Relaxed structures from a DFT study of these cases:
- a 2-atom Au cluster on Cu(100)
- a single Au adatom on Cu(100)
- a 3-atom Au cluster on Cu(100)
- a 4-atom Au cluster on Cu(100)
- a 5-atom Au cluster on Cu(100)
- a 6-atom Au cluster on Cu(100)

They can include metastable forms and reference structures, such as a clean host or a free molecule. Learned potentials proposed many of the starting structures, and made any amorphous part.

A slab (Au5Cu80), relaxed in PBEsol with the first 32 atoms held:
85
Lattice="10.08 0 0 0 10.08 0 0 0 25.623" pbc="T T F"
Cu 0 0 2.002
Cu 2.52 0 2.002
Cu 5.04 0 2.002
Cu 7.56 0 2.002
Cu 0 2.52 2.002
Cu 2.52 2.52 2.002
Cu 5.04 2.52 2.002
Cu 7.56 2.52 2.002
Cu 0 5.04 2.002
Cu 2.52 5.04 2.002
Cu 5.04 5.04 2.002
Cu 7.56 5.04 2.002
Cu 0 7.56 2.002
Cu 2.52 7.56 2.002
Cu 5.04 7.56 2.002
Cu 7.56 7.56 2.002
Cu 1.26 1.26 3.783
Cu 3.78 1.26 3.783
Cu 6.3 1.26 3.783
Cu 8.82 1.26 3.783
Cu 1.26 3.78 3.783
Cu 3.78 3.78 3.783
Cu 6.3 3.78 3.783
Cu 8.82 3.78 3.783
Cu 1.26 6.3 3.783
Cu 3.78 6.3 3.783
Cu 6.3 6.3 3.783
Cu 8.82 6.3 3.783
Cu 1.26 8.82 3.783
Cu 3.78 8.82 3.783
Cu 6.3 8.82 3.783
Cu 8.82 8.82 3.783
Cu 2.517 0.006 5.567
Cu 5.049 0.004 5.57
Cu 7.558 0.002 5.57
Cu 10.077 0.004 5.565
Cu 2.518 2.515 5.565
Cu 5.047 2.513 5.566
Cu 7.557 2.511 5.569
Cu 10.078 2.515 5.566
Cu 2.522 5.038 5.561
Cu 5.045 5.042 5.565
Cu 7.554 5.044 5.567
Cu 10.078 5.039 5.563
Cu 2.521 7.562 5.563
Cu 5.045 7.562 5.566
Cu 7.556 7.563 5.565
Cu 10.078 7.562 5.563
Cu 3.787 1.244 7.348
Cu 3.778 3.782 7.324
Cu 6.316 3.773 7.348
Cu 8.823 3.772 7.341
Cu 1.265 6.295 7.334
Cu 8.812 6.3 7.34
Cu 1.26 8.828 7.34
Cu 3.788 8.817 7.341
Cu 8.814 8.826 7.341
Cu 6.312 1.248 7.396
Cu 1.242 1.263 7.372
Cu 8.817 1.262 7.371
Cu 1.244 3.771 7.354
Cu 3.789 6.316 7.354
Cu 6.297 6.318 7.372
Cu 6.298 8.823 7.371
Cu 2.494 0.035 9.096
Cu 7.559 0.001 9.145
Cu 2.543 2.53 9.06
Cu 5.021 2.54 9.061
Cu 2.531 5.03 9.056
Cu 5.03 5.017 9.06
Cu 0.034 5.08 9.095
Cu 7.525 5.066 9.097
Cu 0.039 7.521 9.069
Cu 2.48 7.526 9.095
Cu 7.577 7.512 9.139
Cu 0.048 10.063 9.139
Cu 5.016 0.048 9.159
Cu 0.051 2.532 9.161
Cu 7.512 2.544 9.159
Cu 5.028 7.51 9.161
Au 8.825 3.931 10.928
Au 3.629 8.815 10.929
Au 8.823 1.26 11.018
Au 8.984 8.656 10.986
Au 6.3 8.817 11.018

A slab (Au5Cu80), relaxed in RPBE with the first 32 atoms held:
85
Lattice="10.3891 0 0 0 10.3891 0 0 0 26.409" pbc="T T F"
Cu 0 0 2.063
Cu 2.598 0 2.063
Cu 5.194 0 2.063
Cu 7.792 0 2.063
Cu 0 2.598 2.063
Cu 2.598 2.598 2.063
Cu 5.194 2.598 2.063
Cu 7.792 2.598 2.063
Cu 0 5.194 2.063
Cu 2.598 5.194 2.063
Cu 5.194 5.194 2.063
Cu 7.792 5.194 2.063
Cu 0 7.792 2.063
Cu 2.598 7.792 2.063
Cu 5.194 7.792 2.063
Cu 7.792 7.792 2.063
Cu 1.299 1.299 3.9
Cu 3.896 1.299 3.9
Cu 6.493 1.299 3.9
Cu 9.091 1.299 3.9
Cu 1.299 3.896 3.9
Cu 3.896 3.896 3.9
Cu 6.493 3.896 3.9
Cu 9.091 3.896 3.9
Cu 1.299 6.493 3.9
Cu 3.896 6.493 3.9
Cu 6.493 6.493 3.9
Cu 9.091 6.493 3.9
Cu 1.299 9.091 3.9
Cu 3.896 9.091 3.9
Cu 6.493 9.091 3.9
Cu 9.091 9.091 3.9
Cu 2.597 0.001 5.735
Cu 5.199 0.003 5.745
Cu 0.001 2.597 5.736
Cu 2.603 2.603 5.732
Cu 5.195 2.596 5.745
Cu 7.784 2.596 5.725
Cu 0.002 5.203 5.725
Cu 2.605 5.201 5.727
Cu 5.199 5.198 5.741
Cu 7.789 5.198 5.739
Cu 0.002 7.791 5.744
Cu 2.595 7.788 5.744
Cu 5.199 7.787 5.739
Cu 7.789 7.788 5.74
Cu 7.785 10.382 5.727
Cu 10.384 10.384 5.732
Cu 9.084 3.903 7.533
Cu 1.301 1.296 7.56
Cu 3.883 1.297 7.578
Cu 6.495 1.314 7.585
Cu 9.08 1.285 7.552
Cu 1.312 3.907 7.552
Cu 3.903 3.887 7.576
Cu 6.5 3.885 7.606
Cu 1.284 6.492 7.584
Cu 3.891 6.507 7.577
Cu 6.521 6.465 7.597
Cu 9.102 6.486 7.606
Cu 1.3 9.104 7.577
Cu 3.884 9.102 7.59
Cu 6.479 9.095 7.577
Cu 9.1 9.084 7.576
Cu 10.387 2.6 9.265
Cu 2.616 5.208 9.333
Cu 5.197 5.203 9.345
Cu 5.202 7.785 9.334
Cu 7.784 7.79 9.345
Cu 7.779 10.37 9.333
Cu 2.587 0.01 9.398
Cu 10.331 0.013 9.413
Cu 5.205 2.608 9.419
Cu 7.779 2.567 9.4
Cu 2.584 2.656 9.414
Cu 0.031 5.208 9.4
Cu 2.604 7.76 9.398
Cu 10.379 7.782 9.419
Cu 5.227 10.383 9.398
Cu 7.808 5.179 9.455
Au 9.249 3.738 11.247
Au 3.933 1.295 11.272
Au 1.302 9.052 11.272
Au 0.966 1.631 11.407
Au 2.394 0.203 13.296

A slab (Au5Cu80), relaxed in PBEsol with the first 32 atoms held:
85
Lattice="10.08 0 0 0 10.08 0 0 0 25.623" pbc="T T F"
Cu 0 0 2.002
Cu 2.52 0 2.002
Cu 5.04 0 2.002
Cu 7.56 0 2.002
Cu 0 2.52 2.002
Cu 2.52 2.52 2.002
Cu 5.04 2.52 2.002
Cu 7.56 2.52 2.002
Cu 0 5.04 2.002
Cu 2.52 5.04 2.002
Cu 5.04 5.04 2.002
Cu 7.56 5.04 2.002
Cu 0 7.56 2.002
Cu 2.52 7.56 2.002
Cu 5.04 7.56 2.002
Cu 7.56 7.56 2.002
Cu 1.26 1.26 3.783
Cu 3.78 1.26 3.783
Cu 6.3 1.26 3.783
Cu 8.82 1.26 3.783
Cu 1.26 3.78 3.783
Cu 3.78 3.78 3.783
Cu 6.3 3.78 3.783
Cu 8.82 3.78 3.783
Cu 1.26 6.3 3.783
Cu 3.78 6.3 3.783
Cu 6.3 6.3 3.783
Cu 8.82 6.3 3.783
Cu 1.26 8.82 3.783
Cu 3.78 8.82 3.783
Cu 6.3 8.82 3.783
Cu 8.82 8.82 3.783
Cu 2.521 -0.001 5.566
Cu 5.042 0.002 5.575
Cu 0.001 2.52 5.567
Cu 2.527 2.525 5.562
Cu 5.041 2.519 5.575
Cu 7.551 2.519 5.556
Cu 0.001 5.049 5.556
Cu 2.529 5.048 5.557
Cu 5.045 5.043 5.571
Cu 7.556 5.044 5.568
Cu 0.001 7.559 5.574
Cu 2.518 7.558 5.575
Cu 5.044 7.556 5.57
Cu 7.557 7.554 5.571
Cu 7.552 10.072 5.557
Cu 10.075 10.073 5.562
Cu 8.802 1.244 7.323
Cu 1.266 1.254 7.331
Cu 1.276 3.798 7.324
Cu 8.809 3.791 7.313
Cu 3.772 1.262 7.358
Cu 6.299 1.271 7.361
Cu 3.79 3.777 7.353
Cu 6.309 3.773 7.38
Cu 1.249 6.301 7.361
Cu 3.779 6.311 7.355
Cu 6.324 6.276 7.376
Cu 8.827 6.291 7.38
Cu 1.258 8.828 7.358
Cu 3.772 8.828 7.365
Cu 6.289 8.821 7.355
Cu 8.823 8.81 7.353
Cu -0.001 2.521 8.963
Cu 2.51 0.01 9.11
Cu 10.013 0.013 9.128
Cu 5.057 2.54 9.14
Cu 7.543 2.483 9.126
Cu 2.507 2.587 9.128
Cu 5.044 5.049 9.083
Cu 0.037 5.057 9.126
Cu 2.54 5.056 9.072
Cu 2.532 7.525 9.123
Cu 10.061 7.543 9.139
Cu 5.047 7.553 9.072
Cu 7.551 7.556 9.083
Cu 5.075 10.068 9.123
Cu 7.545 10.06 9.072
Cu 7.574 5.026 9.181
Au 3.808 1.264 10.928
Au 8.992 3.608 10.9
Au 1.256 8.792 10.928
Au 0.937 1.583 11.056
Au 2.332 0.188 12.885

A slab (Au6Cu80), relaxed in r2SCAN+rVV10 with the first 32 atoms held:
86
Lattice="10.0709 0 0 0 10.0709 0 0 0 25.6" pbc="T T F"
Cu 0 0 2
Cu 2.518 0 2
Cu 5.035 0 2
Cu 7.553 0 2
Cu 0 2.518 2
Cu 2.518 2.518 2
Cu 5.035 2.518 2
Cu 7.553 2.518 2
Cu 0 5.035 2
Cu 2.518 5.035 2
Cu 5.035 5.035 2
Cu 7.553 5.035 2
Cu 0 7.553 2
Cu 2.518 7.553 2
Cu 5.035 7.553 2
Cu 7.553 7.553 2
Cu 1.259 1.259 3.78
Cu 3.777 1.259 3.78
Cu 6.294 1.259 3.78
Cu 8.812 1.259 3.78
Cu 1.259 3.777 3.78
Cu 3.777 3.777 3.78
Cu 6.294 3.777 3.78
Cu 8.812 3.777 3.78
Cu 1.259 6.294 3.78
Cu 3.777 6.294 3.78
Cu 6.294 6.294 3.78
Cu 8.812 6.294 3.78
Cu 1.259 8.812 3.78
Cu 3.777 8.812 3.78
Cu 6.294 8.812 3.78
Cu 8.812 8.812 3.78
Cu 7.548 5.03 5.547
Cu 0.006 7.559 5.547
Cu 0.003 0.009 5.562
Cu 5.022 0.013 5.564
Cu 7.554 0.014 5.562
Cu -0.001 2.504 5.562
Cu 2.531 2.505 5.563
Cu 5.037 2.519 5.58
Cu 7.55 2.509 5.562
Cu 0.01 5.025 5.561
Cu 2.532 5.036 5.562
Cu 5.027 5.032 5.563
Cu 2.527 7.557 5.562
Cu 5.021 7.553 5.562
Cu 7.543 7.563 5.561
Cu 2.517 10.07 5.58
Cu 1.29 3.745 7.307
Cu 8.792 3.755 7.318
Cu 1.28 6.315 7.318
Cu 6.273 6.274 7.318
Cu 8.812 6.294 7.295
Cu 6.263 8.843 7.306
Cu 8.832 8.834 7.318
Cu 1.24 1.235 7.388
Cu 3.777 1.259 7.371
Cu 6.313 1.283 7.388
Cu 8.812 1.259 7.391
Cu 3.801 3.795 7.388
Cu 6.296 3.778 7.363
Cu 3.777 6.294 7.391
Cu 1.258 8.811 7.363
Cu 3.752 8.794 7.388
Cu 0.026 5.01 8.935
Cu 7.528 7.579 8.935
Cu 2.535 0.018 9.146
Cu 5.024 0.011 9.085
Cu 0.044 2.52 9.134
Cu 2.529 2.507 9.085
Cu 5.018 2.5 9.146
Cu 2.516 4.992 9.134
Cu 7.576 5.059 9.095
Cu 10.048 7.53 9.095
Cu 5.037 7.597 9.134
Cu 7.51 10.069 9.134
Cu 10.014 0.037 9.197
Cu 7.61 2.481 9.197
Cu 4.999 5.092 9.197
Cu 2.554 7.497 9.197
Au 6.281 3.763 10.976
Au 9.058 4.01 10.979
Au 1.026 6.048 10.979
Au 6.527 6.54 10.979
Au 8.566 8.579 10.979
Au 1.272 8.826 10.976

A slab (Au6Cu80), relaxed in r2SCAN+rVV10 with the first 32 atoms held:
86
Lattice="10.0709 0 0 0 10.0709 0 0 0 25.6" pbc="T T F"
Cu 0 0 2
Cu 2.518 0 2
Cu 5.035 0 2
Cu 7.553 0 2
Cu 0 2.518 2
Cu 2.518 2.518 2
Cu 5.035 2.518 2
Cu 7.553 2.518 2
Cu 0 5.035 2
Cu 2.518 5.035 2
Cu 5.035 5.035 2
Cu 7.553 5.035 2
Cu 0 7.553 2
Cu 2.518 7.553 2
Cu 5.035 7.553 2
Cu 7.553 7.553 2
Cu 1.259 1.259 3.78
Cu 3.777 1.259 3.78
Cu 6.294 1.259 3.78
Cu 8.812 1.259 3.78
Cu 1.259 3.777 3.78
Cu 3.777 3.777 3.78
Cu 6.294 3.777 3.78
Cu 8.812 3.777 3.78
Cu 1.259 6.294 3.78
Cu 3.777 6.294 3.78
Cu 6.294 6.294 3.78
Cu 8.812 6.294 3.78
Cu 1.259 8.812 3.78
Cu 3.777 8.812 3.78
Cu 6.294 8.812 3.78
Cu 8.812 8.812 3.78
Cu 10.063 7.547 5.55
Cu 5.044 0.001 5.564
Cu 2.522 2.526 5.553
Cu 5.042 2.526 5.55
Cu 7.557 2.522 5.562
Cu 10.067 2.522 5.557
Cu 2.52 5.036 5.573
Cu 5.034 5.036 5.578
Cu 7.553 5.036 5.577
Cu 10.067 5.032 5.563
Cu 2.517 7.544 5.564
Cu 5.037 7.552 5.567
Cu 7.553 7.555 5.577
Cu 2.522 10.067 5.562
Cu 7.553 10.069 5.572
Cu 10.063 10.067 5.553
Cu 1.25 1.268 7.309
Cu 3.79 1.275 7.317
Cu 6.301 1.263 7.34
Cu 1.255 6.287 7.34
Cu 1.243 8.799 7.317
Cu 3.79 8.799 7.343
Cu 8.829 1.261 7.359
Cu 1.257 3.76 7.359
Cu 3.773 3.779 7.363
Cu 6.294 3.791 7.355
Cu 8.828 3.761 7.372
Cu 3.783 6.301 7.372
Cu 6.282 6.307 7.381
Cu 8.797 6.295 7.355
Cu 6.288 8.806 7.372
Cu 8.81 8.815 7.362
Cu 2.518 -0.001 8.973
Cu 5.02 0.077 9.121
Cu 7.588 0.055 9.102
Cu 2.554 2.53 9.119
Cu 5.056 2.521 9.077
Cu 7.556 2.522 9.085
Cu 2.463 5.001 9.103
Cu 7.592 4.997 9.113
Cu 10.066 5.033 9.085
Cu 10.068 7.533 9.077
Cu 2.441 7.569 9.122
Cu 10.059 10.035 9.118
Cu 0.011 2.507 9.171
Cu 5.021 4.972 9.161
Cu 5.007 7.582 9.174
Cu 7.617 7.568 9.161
Au 1.418 1.099 10.909
Au 3.581 6.219 10.965
Au 6.431 6.159 10.994
Au 6.37 9.008 10.964
Au 3.456 9.133 11.083
Au 4.962 7.627 12.839

A slab (Au6Cu80), relaxed in r2SCAN+rVV10 with the first 32 atoms held:
86
Lattice="10.0709 0 0 0 10.0709 0 0 0 25.6" pbc="T T F"
Cu 0 0 2
Cu 2.518 0 2
Cu 5.035 0 2
Cu 7.553 0 2
Cu 0 2.518 2
Cu 2.518 2.518 2
Cu 5.035 2.518 2
Cu 7.553 2.518 2
Cu 0 5.035 2
Cu 2.518 5.035 2
Cu 5.035 5.035 2
Cu 7.553 5.035 2
Cu 0 7.553 2
Cu 2.518 7.553 2
Cu 5.035 7.553 2
Cu 7.553 7.553 2
Cu 1.259 1.259 3.78
Cu 3.777 1.259 3.78
Cu 6.294 1.259 3.78
Cu 8.812 1.259 3.78
Cu 1.259 3.777 3.78
Cu 3.777 3.777 3.78
Cu 6.294 3.777 3.78
Cu 8.812 3.777 3.78
Cu 1.259 6.294 3.78
Cu 3.777 6.294 3.78
Cu 6.294 6.294 3.78
Cu 8.812 6.294 3.78
Cu 1.259 8.812 3.78
Cu 3.777 8.812 3.78
Cu 6.294 8.812 3.78
Cu 8.812 8.812 3.78
Cu 2.516 2.522 5.555
Cu 5.039 2.522 5.553
Cu 7.556 2.52 5.553
Cu 10.069 2.52 5.559
Cu 2.515 5.04 5.56
Cu 5.042 5.043 5.572
Cu 7.554 5.041 5.571
Cu 10.069 5.041 5.567
Cu 2.513 7.548 5.556
Cu 5.042 7.55 5.577
Cu 7.555 7.548 5.572
Cu 10.065 7.547 5.575
Cu 2.518 10.069 5.554
Cu 5.038 10.068 5.568
Cu 7.552 10.067 5.567
Cu 10.067 10.065 5.565
Cu 1.258 1.262 7.336
Cu 3.773 1.262 7.328
Cu 6.3 1.262 7.339
Cu 8.81 1.257 7.338
Cu 3.777 3.783 7.335
Cu 6.305 3.783 7.346
Cu 8.814 3.783 7.344
Cu 3.78 6.301 7.346
Cu 1.258 8.806 7.335
Cu 3.777 8.809 7.344
Cu 1.253 3.779 7.351
Cu 1.244 6.287 7.367
Cu 6.312 6.298 7.392
Cu 8.807 6.291 7.392
Cu 6.298 8.805 7.367
Cu 8.802 8.801 7.363
Cu 0.048 0.03 9.085
Cu 4.979 0.06 9.079
Cu 7.549 0.061 9.131
Cu 0.043 2.474 9.097
Cu 2.536 2.517 9.066
Cu 5.03 2.525 9.067
Cu 7.521 2.485 9.096
Cu 2.531 5.039 9.082
Cu 4.985 4.994 9.104
Cu 0.069 7.572 9.145
Cu 2.514 7.553 9.083
Cu 4.96 7.559 9.148
Cu 2.513 10.07 9.071
Cu 0.063 5.009 9.158
Cu 7.538 4.985 9.171
Cu 7.558 7.564 9.181
Au 8.836 3.568 10.951
Au 6.129 6.153 10.998
Au 6.106 9.008 10.977
Au 8.967 9.013 10.998
Au 9.035 6.252 11.097
Au 7.479 7.631 12.889

A slab (Au6Cu80), relaxed in RPBE with the first 32 atoms held:
86
Lattice="10.3891 0 0 0 10.3891 0 0 0 26.409" pbc="T T F"
Cu 0 0 2.063
Cu 2.598 0 2.063
Cu 5.194 0 2.063
Cu 7.792 0 2.063
Cu 0 2.598 2.063
Cu 2.598 2.598 2.063
Cu 5.194 2.598 2.063
Cu 7.792 2.598 2.063
Cu 0 5.194 2.063
Cu 2.598 5.194 2.063
Cu 5.194 5.194 2.063
Cu 7.792 5.194 2.063
Cu 0 7.792 2.063
Cu 2.598 7.792 2.063
Cu 5.194 7.792 2.063
Cu 7.792 7.792 2.063
Cu 1.299 1.299 3.9
Cu 3.896 1.299 3.9
Cu 6.493 1.299 3.9
Cu 9.091 1.299 3.9
Cu 1.299 3.896 3.9
Cu 3.896 3.896 3.9
Cu 6.493 3.896 3.9
Cu 9.091 3.896 3.9
Cu 1.299 6.493 3.9
Cu 3.896 6.493 3.9
Cu 6.493 6.493 3.9
Cu 9.091 6.493 3.9
Cu 1.299 9.091 3.9
Cu 3.896 9.091 3.9
Cu 6.493 9.091 3.9
Cu 9.091 9.091 3.9
Cu 5.181 0.013 5.736
Cu 7.793 0.013 5.735
Cu 10.388 0.006 5.737
Cu -0.001 2.584 5.735
Cu 2.611 2.584 5.736
Cu 7.793 2.592 5.737
Cu 0.008 5.187 5.734
Cu 2.611 5.196 5.736
Cu 5.189 5.196 5.737
Cu 7.791 5.194 5.719
Cu 0.001 7.793 5.719
Cu 2.603 7.791 5.737
Cu 5.181 7.791 5.736
Cu 7.784 7.8 5.734
Cu 5.197 2.6 5.753
Cu 2.595 10.387 5.752
Cu 1.326 3.869 7.528
Cu 9.074 3.89 7.55
Cu 1.305 6.51 7.55
Cu 9.091 6.493 7.545
Cu 6.466 9.118 7.528
Cu 9.107 9.097 7.55
Cu 1.275 1.265 7.612
Cu 3.896 1.299 7.597
Cu 6.517 1.332 7.612
Cu 9.091 1.299 7.619
Cu 3.929 3.919 7.612
Cu 6.506 3.909 7.583
Cu 3.896 6.493 7.619
Cu 6.487 6.476 7.55
Cu 1.285 9.077 7.583
Cu 3.862 9.067 7.612
Cu 0.032 5.163 9.246
Cu 7.76 7.824 9.246
Cu 5.178 0.017 9.332
Cu 2.614 2.58 9.332
Cu 7.748 0.006 9.391
Cu 0.044 2.592 9.39
Cu 5.197 2.599 9.421
Cu 2.603 5.15 9.391
Cu 7.826 5.229 9.414
Cu 5.189 7.836 9.39
Cu 10.355 7.758 9.414
Cu 2.595 10.387 9.421
Cu 10.335 0.018 9.476
Cu 7.846 2.579 9.475
Cu 5.176 5.249 9.475
Cu 2.615 7.738 9.475
Au 6.503 3.905 11.32
Au 9.37 4.067 11.314
Au 1.128 6.214 11.313
Au 6.664 6.772 11.313
Au 8.811 8.919 11.314
Au 1.289 9.081 11.32

A slab (Au6Cu80), relaxed in PBEsol with the first 32 atoms held:
86
Lattice="10.08 0 0 0 10.08 0 0 0 25.623" pbc="T T F"
Cu 0 0 2.002
Cu 2.52 0 2.002
Cu 5.04 0 2.002
Cu 7.56 0 2.002
Cu 0 2.52 2.002
Cu 2.52 2.52 2.002
Cu 5.04 2.52 2.002
Cu 7.56 2.52 2.002
Cu 0 5.04 2.002
Cu 2.52 5.04 2.002
Cu 5.04 5.04 2.002
Cu 7.56 5.04 2.002
Cu 0 7.56 2.002
Cu 2.52 7.56 2.002
Cu 5.04 7.56 2.002
Cu 7.56 7.56 2.002
Cu 1.26 1.26 3.783
Cu 3.78 1.26 3.783
Cu 6.3 1.26 3.783
Cu 8.82 1.26 3.783
Cu 1.26 3.78 3.783
Cu 3.78 3.78 3.783
Cu 6.3 3.78 3.783
Cu 8.82 3.78 3.783
Cu 1.26 6.3 3.783
Cu 3.78 6.3 3.783
Cu 6.3 6.3 3.783
Cu 8.82 6.3 3.783
Cu 1.26 8.82 3.783
Cu 3.78 8.82 3.783
Cu 6.3 8.82 3.783
Cu 8.82 8.82 3.783
Cu 7.554 5.034 5.549
Cu 0.006 7.566 5.548
Cu 0.004 0.009 5.565
Cu 2.519 -0.001 5.583
Cu 5.026 0.014 5.567
Cu 7.56 0.015 5.565
Cu 0 2.505 5.565
Cu 2.534 2.506 5.567
Cu 5.041 2.521 5.584
Cu 7.556 2.511 5.565
Cu 0.011 5.029 5.562
Cu 2.535 5.04 5.565
Cu 5.031 5.036 5.566
Cu 2.529 7.564 5.565
Cu 5.025 7.56 5.565
Cu 7.549 7.571 5.562
Cu 1.293 3.747 7.309
Cu 8.8 3.757 7.317
Cu 1.284 6.32 7.317
Cu 6.277 6.28 7.317
Cu 8.82 6.3 7.29
Cu 8.84 8.844 7.317
Cu 6.267 8.853 7.309
Cu 1.242 1.235 7.393
Cu 3.78 1.26 7.376
Cu 6.318 1.285 7.393
Cu 8.82 1.26 7.394
Cu 3.805 3.798 7.393
Cu 6.302 3.781 7.365
Cu 3.78 6.3 7.394
Cu 1.259 8.819 7.365
Cu 3.755 8.802 7.393
Cu 0.026 5.014 8.927
Cu 7.534 7.586 8.927
Cu 5.028 0.012 9.085
Cu 0.043 2.524 9.137
Cu 2.532 2.508 9.085
Cu 2.516 4.997 9.137
Cu 7.587 5.067 9.085
Cu 10.054 7.534 9.085
Cu 5.044 7.603 9.137
Cu 7.517 10.076 9.137
Cu 2.532 0.012 9.151
Cu 10.021 0.034 9.197
Cu 5.028 2.508 9.151
Cu 7.619 2.486 9.197
Cu 5.006 5.099 9.197
Cu 2.554 7.501 9.197
Au 6.307 3.787 10.966
Au 9.061 4.034 10.967
Au 1.006 6.059 10.967
Au 6.554 6.541 10.967
Au 8.579 8.566 10.967
Au 1.253 8.813 10.966

A slab (Au6Cu80), relaxed in RPBE with the first 32 atoms held:
86
Lattice="10.3891 0 0 0 10.3891 0 0 0 26.409" pbc="T T F"
Cu 0 0 2.063
Cu 2.598 0 2.063
Cu 5.194 0 2.063
Cu 7.792 0 2.063
Cu 0 2.598 2.063
Cu 2.598 2.598 2.063
Cu 5.194 2.598 2.063
Cu 7.792 2.598 2.063
Cu 0 5.194 2.063
Cu 2.598 5.194 2.063
Cu 5.194 5.194 2.063
Cu 7.792 5.194 2.063
Cu 0 7.792 2.063
Cu 2.598 7.792 2.063
Cu 5.194 7.792 2.063
Cu 7.792 7.792 2.063
Cu 1.299 1.299 3.9
Cu 3.896 1.299 3.9
Cu 6.493 1.299 3.9
Cu 9.091 1.299 3.9
Cu 1.299 3.896 3.9
Cu 3.896 3.896 3.9
Cu 6.493 3.896 3.9
Cu 9.091 3.896 3.9
Cu 1.299 6.493 3.9
Cu 3.896 6.493 3.9
Cu 6.493 6.493 3.9
Cu 9.091 6.493 3.9
Cu 1.299 9.091 3.9
Cu 3.896 9.091 3.9
Cu 6.493 9.091 3.9
Cu 9.091 9.091 3.9
Cu 5.203 0.002 5.735
Cu 2.603 2.606 5.725
Cu 5.2 2.605 5.723
Cu 7.795 2.601 5.736
Cu 10.385 2.602 5.734
Cu 2.599 5.195 5.745
Cu 5.192 5.194 5.749
Cu 7.792 5.194 5.748
Cu 10.385 5.192 5.736
Cu 2.595 7.784 5.735
Cu 5.194 7.793 5.737
Cu 7.793 7.795 5.748
Cu 10.382 7.786 5.723
Cu 2.603 10.384 5.733
Cu 7.792 10.387 5.744
Cu 10.381 10.384 5.725
Cu 1.294 1.304 7.532
Cu 3.907 1.308 7.546
Cu 1.289 9.079 7.545
Cu 6.499 1.297 7.564
Cu 9.107 1.296 7.589
Cu 1.302 3.879 7.589
Cu 3.891 3.9 7.592
Cu 6.491 3.917 7.579
Cu 9.106 3.881 7.601
Cu 1.3 6.488 7.564
Cu 3.905 6.504 7.594
Cu 6.477 6.51 7.602
Cu 9.07 6.495 7.579
Cu 3.907 9.079 7.572
Cu 6.483 9.081 7.594
Cu 9.086 9.096 7.592
Cu 5.215 2.602 9.331
Cu 7.795 2.602 9.342
Cu 10.385 5.192 9.342
Cu 10.385 7.772 9.331
Cu 2.6 10.387 9.269
Cu 7.818 0.047 9.386
Cu 5.178 0.073 9.405
Cu 0.017 2.58 9.447
Cu 2.63 2.605 9.393
Cu 5.181 5.136 9.442
Cu 2.551 5.169 9.386
Cu 7.822 5.164 9.394
Cu 2.525 7.808 9.405
Cu 7.851 7.806 9.442
Cu 10.382 10.357 9.393
Cu 5.164 7.823 9.458
Au 1.461 1.137 11.247
Au 3.711 6.43 11.296
Au 6.623 6.363 11.327
Au 6.557 9.276 11.296
Au 3.571 9.415 11.428
Au 5.119 7.867 13.236

A slab (Au6Cu80), relaxed in PBEsol with the first 32 atoms held:
86
Lattice="10.08 0 0 0 10.08 0 0 0 25.623" pbc="T T F"
Cu 0 0 2.002
Cu 2.52 0 2.002
Cu 5.04 0 2.002
Cu 7.56 0 2.002
Cu 0 2.52 2.002
Cu 2.52 2.52 2.002
Cu 5.04 2.52 2.002
Cu 7.56 2.52 2.002
Cu 0 5.04 2.002
Cu 2.52 5.04 2.002
Cu 5.04 5.04 2.002
Cu 7.56 5.04 2.002
Cu 0 7.56 2.002
Cu 2.52 7.56 2.002
Cu 5.04 7.56 2.002
Cu 7.56 7.56 2.002
Cu 1.26 1.26 3.783
Cu 3.78 1.26 3.783
Cu 6.3 1.26 3.783
Cu 8.82 1.26 3.783
Cu 1.26 3.78 3.783
Cu 3.78 3.78 3.783
Cu 6.3 3.78 3.783
Cu 8.82 3.78 3.783
Cu 1.26 6.3 3.783
Cu 3.78 6.3 3.783
Cu 6.3 6.3 3.783
Cu 8.82 6.3 3.783
Cu 1.26 8.82 3.783
Cu 3.78 8.82 3.783
Cu 6.3 8.82 3.783
Cu 8.82 8.82 3.783
Cu 5.049 0.002 5.565
Cu 2.524 2.529 5.555
Cu 5.047 2.529 5.553
Cu 7.564 2.525 5.566
Cu 10.076 2.524 5.561
Cu 2.522 5.04 5.575
Cu 5.038 5.041 5.58
Cu 7.559 5.041 5.579
Cu 10.076 5.036 5.566
Cu 2.519 7.551 5.565
Cu 5.041 7.559 5.569
Cu 7.559 7.562 5.58
Cu 10.071 7.553 5.553
Cu 2.524 10.076 5.564
Cu 7.56 10.079 5.575
Cu 10.072 10.076 5.555
Cu 1.251 1.269 7.311
Cu 3.794 1.277 7.318
Cu 6.308 1.265 7.342
Cu 1.256 6.292 7.342
Cu 1.244 8.806 7.318
Cu 3.793 8.807 7.341
Cu 8.838 1.261 7.364
Cu 1.259 3.762 7.364
Cu 3.776 3.783 7.365
Cu 6.3 3.796 7.358
Cu 8.836 3.764 7.376
Cu 3.785 6.306 7.373
Cu 6.287 6.314 7.384
Cu 8.804 6.3 7.358
Cu 6.294 8.815 7.373
Cu 8.817 8.824 7.365
Cu 2.524 10.076 8.967
Cu 5.023 0.078 9.12
Cu 7.593 0.054 9.107
Cu 2.557 2.53 9.119
Cu 5.062 2.525 9.074
Cu 7.565 2.525 9.084
Cu 2.466 5.007 9.107
Cu 7.595 5.005 9.118
Cu 10.075 5.035 9.084
Cu 10.075 7.538 9.074
Cu 2.442 7.577 9.12
Cu 10.07 10.043 9.119
Cu 0.016 2.504 9.175
Cu 5.024 4.979 9.161
Cu 5.008 7.592 9.17
Cu 7.622 7.576 9.16
Au 1.437 1.083 10.902
Au 3.596 6.241 10.956
Au 6.418 6.182 10.985
Au 6.359 9.005 10.956
Au 3.466 9.134 11.072
Au 4.961 7.639 12.826
